Relaxed structures: Fm-3m LiF(100) on R3m BaTiO3(11-20)

6 cells of LiF(100) on 2 of BaTiO3(11-20), with [011] along [1-102]; the film is strained by +1.0% and −4.9% in the plane and +1.5% along its normal. The learned potential PET-MAD placed the film on the substrate, for up to three pairs of terminations. DFT then relaxed up to 6 Å on each side of the interface, with the rest of the substrate held and the rest of the film rigid, and the same atoms of each slab alone.

The interface (14 Ba, 54 F, 54 Li, 42 O and 14 Ti atoms), relaxed in r2SCAN+rVV10:
178
Lattice="0.0153 5.6645 0 -8.0031 0 0 0 0 51.2" pbc="T T F"
O -6.028 4.232 6.775
O -2.026 4.232 6.775
Ba -4.006 5.642 7.808
Ba -0.004 5.642 7.808
O -4.043 2.667 7.951
O -0.041 2.667 7.951
Ti -5.999 3.031 8.031
Ti -1.997 3.031 8.031
O -6.046 1.244 9.291
O -2.044 1.244 9.291
O -6.033 4.158 9.442
O -2.031 4.158 9.442
Ti -5.945 0.079 10.749
Ti -1.943 0.079 10.749
Ba -3.997 2.823 10.805
Ba 0.005 2.823 10.805
O -4.062 5.612 10.753
O -0.061 5.612 10.753
O -6.042 1.338 12.17
O -2.04 1.338 12.17
O -6.034 4.17 12.205
O -2.033 4.17 12.205
O -4.062 2.771 13.601
O -0.06 2.771 13.601
Ti -5.956 2.886 13.601
Ti -1.955 2.886 13.601
Ba -3.989 5.661 13.601
Ba 0.013 5.661 13.601
O -6.042 1.338 15.032
O -2.04 1.338 15.032
O -6.034 4.17 14.997
O -2.033 4.17 14.997
Ti -5.964 0.054 16.428
Ti -1.962 0.054 16.428
Ba -3.997 2.829 16.428
Ba 0.005 2.829 16.428
O -4.054 5.604 16.428
O -0.053 5.604 16.428
O -6.042 1.338 17.824
O -2.04 1.338 17.824
O -6.034 4.17 17.859
O -2.033 4.17 17.859
O -4.062 2.771 19.255
O -0.06 2.771 19.255
Ti -5.956 2.886 19.255
Ti -1.955 2.886 19.255
Ba -3.989 5.661 19.255
Ba 0.013 5.661 19.255
O -6.03 4.167 20.626
O -2.037 4.166 20.628
O -2.041 1.348 20.727
O -6.043 1.351 20.727
Ba -3.996 2.815 22.035
Ba 0.005 2.809 22.048
Ti -5.952 0.072 22.117
Ti -1.925 0.07 22.116
O -4.072 5.615 22.117
O -0.06 5.596 22.082
O -6.039 4.128 23.389
O -2.022 4.134 23.391
O -6.089 1.217 23.602
O -2.011 1.225 23.598
O -4.053 2.649 24.83
Ti -5.983 2.993 24.775
Ti -1.989 2.993 24.775
O -0.05 2.689 24.917
Ba -4.006 5.646 25.056
Ba -0.007 5.631 25.254
O -5.971 4.192 26.062
O -2.097 4.183 26.063
F -4.031 0.233 27.863
Li -5.429 4.343 27.947
Li -2.619 4.345 27.95
F -6.738 0.217 28.176
F -1.322 0.217 28.164
F -4.026 2.994 28.26
Li -5.359 1.6 28.36
Li -2.695 1.603 28.357
F -6.713 2.96 28.401
F -1.335 2.961 28.401
Li -0.019 4.361 28.417
Li -0.026 1.616 28.462
Li -4.024 3.052 30.222
Li -6.682 0.157 30.323
Li -1.383 0.158 30.326
F -5.341 1.556 30.296
F -2.715 1.556 30.294
Li -6.665 3.015 30.326
Li -1.383 3.015 30.326
F -5.35 4.443 30.314
F -2.69 4.444 30.312
F -0.019 4.439 30.333
Li -4.032 0.134 30.362
F -0.027 1.562 30.366
F -6.694 0.172 32.345
F -4.032 0.173 32.344
F -1.37 0.172 32.344
Li -5.356 1.592 32.333
Li -2.702 1.593 32.334
Li -0.027 1.585 32.338
F -6.688 3.005 32.331
F -4.024 3.005 32.327
F -1.36 3.005 32.331
Li -5.351 4.417 32.334
Li -2.691 4.418 32.334
Li -0.019 4.425 32.342
Li -6.7 0.175 34.353
Li -4.032 0.175 34.353
Li -1.364 0.175 34.353
F -5.362 1.591 34.353
F -2.694 1.591 34.353
F -0.026 1.591 34.353
Li -6.692 3.008 34.353
Li -4.024 3.008 34.353
Li -1.357 3.008 34.353
F -5.354 4.424 34.353
F -2.687 4.424 34.353
F -0.019 4.424 34.353
F -6.7 0.175 36.365
F -4.032 0.175 36.365
F -1.364 0.175 36.365
Li -5.362 1.591 36.365
Li -2.694 1.591 36.365
Li -0.026 1.591 36.365
F -6.692 3.008 36.365
F -4.024 3.008 36.365
F -1.357 3.008 36.365
Li -5.354 4.424 36.365
Li -2.687 4.424 36.365
Li -0.019 4.424 36.365
Li -6.7 0.175 38.377
Li -4.032 0.175 38.377
Li -1.364 0.175 38.377
F -5.362 1.591 38.377
F -2.694 1.591 38.377
F -0.026 1.591 38.377
Li -6.692 3.008 38.377
Li -4.024 3.008 38.377
Li -1.357 3.008 38.377
F -5.354 4.424 38.377
F -2.687 4.424 38.377
F -0.019 4.424 38.377
F -6.7 0.175 40.389
F -4.032 0.175 40.389
F -1.364 0.175 40.389
Li -5.362 1.591 40.389
Li -2.694 1.591 40.389
Li -0.026 1.591 40.389
F -6.692 3.008 40.389
F -4.024 3.008 40.389
F -1.357 3.008 40.389
Li -5.354 4.424 40.389
Li -2.687 4.424 40.389
Li -0.019 4.424 40.389
Li -6.696 0.176 42.41
Li -4.028 0.176 42.41
Li -1.36 0.176 42.41
F -5.359 1.591 42.404
F -2.691 1.591 42.404
F -0.023 1.591 42.404
Li -6.688 3.008 42.41
Li -4.02 3.008 42.41
Li -1.352 3.008 42.41
F -5.351 4.423 42.404
F -2.683 4.423 42.404
F -0.015 4.423 42.404
F -6.695 0.175 44.449
F -4.027 0.175 44.449
F -1.359 0.175 44.449
Li -5.359 1.589 44.367
Li -2.691 1.589 44.367
Li -0.024 1.589 44.367
F -6.687 3.007 44.449
F -4.019 3.007 44.449
F -1.352 3.007 44.449
Li -5.351 4.422 44.367
Li -2.684 4.422 44.367
Li -0.016 4.422 44.367

The strained slab of Fm-3m LiF(100) alone (54 F and 54 Li atoms), relaxed in r2SCAN+rVV10:
108
Lattice="0.0153 5.6645 0 -8.0031 0 0 0 0 30.24" pbc="T T F"
F -6.696 0.194 7.047
F -4.028 0.194 7.047
F -1.361 0.194 7.047
F -6.689 3.026 7.048
F -4.021 3.026 7.046
F -1.353 3.026 7.047
Li -5.359 1.609 7.105
Li -2.691 1.61 7.106
Li -0.023 1.609 7.106
Li -5.351 4.442 7.105
Li -2.683 4.441 7.105
Li -0.016 4.442 7.106
Li -6.697 0.194 9.073
Li -4.029 0.194 9.072
Li -1.362 0.194 9.072
F -5.359 1.61 9.083
F -2.691 1.61 9.083
F -0.024 1.61 9.083
Li -6.689 3.026 9.069
Li -4.021 3.026 9.073
Li -1.354 3.026 9.073
F -5.351 4.442 9.083
F -2.684 4.442 9.083
F -0.016 4.442 9.083
F -6.698 0.195 11.096
F -4.03 0.195 11.096
F -1.362 0.195 11.096
Li -5.361 1.611 11.096
Li -2.693 1.61 11.096
Li -0.025 1.611 11.097
F -6.69 3.027 11.096
F -4.022 3.027 11.096
F -1.355 3.027 11.096
Li -5.353 4.442 11.097
Li -2.685 4.443 11.097
Li -0.017 4.442 11.096
Li -6.699 0.195 13.11
Li -4.031 0.195 13.11
Li -1.363 0.195 13.11
F -5.361 1.611 13.11
F -2.693 1.611 13.11
F -0.026 1.611 13.11
Li -6.691 3.027 13.11
Li -4.023 3.027 13.11
Li -1.356 3.027 13.11
F -5.353 4.443 13.11
F -2.686 4.443 13.11
F -0.018 4.443 13.11
F -6.699 0.195 15.122
F -4.031 0.195 15.122
F -1.363 0.195 15.122
Li -5.361 1.611 15.122
Li -2.693 1.611 15.122
Li -0.026 1.611 15.122
F -6.691 3.027 15.122
F -4.023 3.027 15.122
F -1.356 3.027 15.122
Li -5.353 4.443 15.122
Li -2.686 4.443 15.122
Li -0.018 4.443 15.122
Li -6.699 0.195 17.134
Li -4.031 0.195 17.134
Li -1.363 0.195 17.134
F -5.361 1.611 17.134
F -2.693 1.611 17.134
F -0.026 1.611 17.134
Li -6.691 3.027 17.134
Li -4.023 3.027 17.134
Li -1.356 3.027 17.134
F -5.353 4.443 17.134
F -2.686 4.443 17.134
F -0.018 4.443 17.134
F -6.699 0.195 19.146
F -4.031 0.195 19.146
F -1.363 0.195 19.146
Li -5.361 1.611 19.146
Li -2.693 1.611 19.146
Li -0.026 1.611 19.146
F -6.691 3.027 19.146
F -4.023 3.027 19.146
F -1.356 3.027 19.146
Li -5.353 4.443 19.146
Li -2.686 4.443 19.146
Li -0.018 4.443 19.146
Li -6.695 0.196 21.166
Li -4.027 0.196 21.166
Li -1.359 0.196 21.166
F -5.358 1.611 21.16
F -2.69 1.611 21.16
F -0.022 1.611 21.16
Li -6.687 3.028 21.166
Li -4.019 3.028 21.166
Li -1.352 3.028 21.166
F -5.35 4.443 21.16
F -2.682 4.443 21.16
F -0.015 4.443 21.16
Li -5.358 1.609 23.124
Li -2.691 1.609 23.124
Li -0.023 1.609 23.124
Li -5.351 4.441 23.124
Li -2.683 4.441 23.124
Li -0.015 4.441 23.124
F -6.694 0.195 23.206
F -4.026 0.195 23.206
F -1.359 0.195 23.206
F -6.686 3.027 23.206
F -4.019 3.027 23.206
F -1.351 3.027 23.206
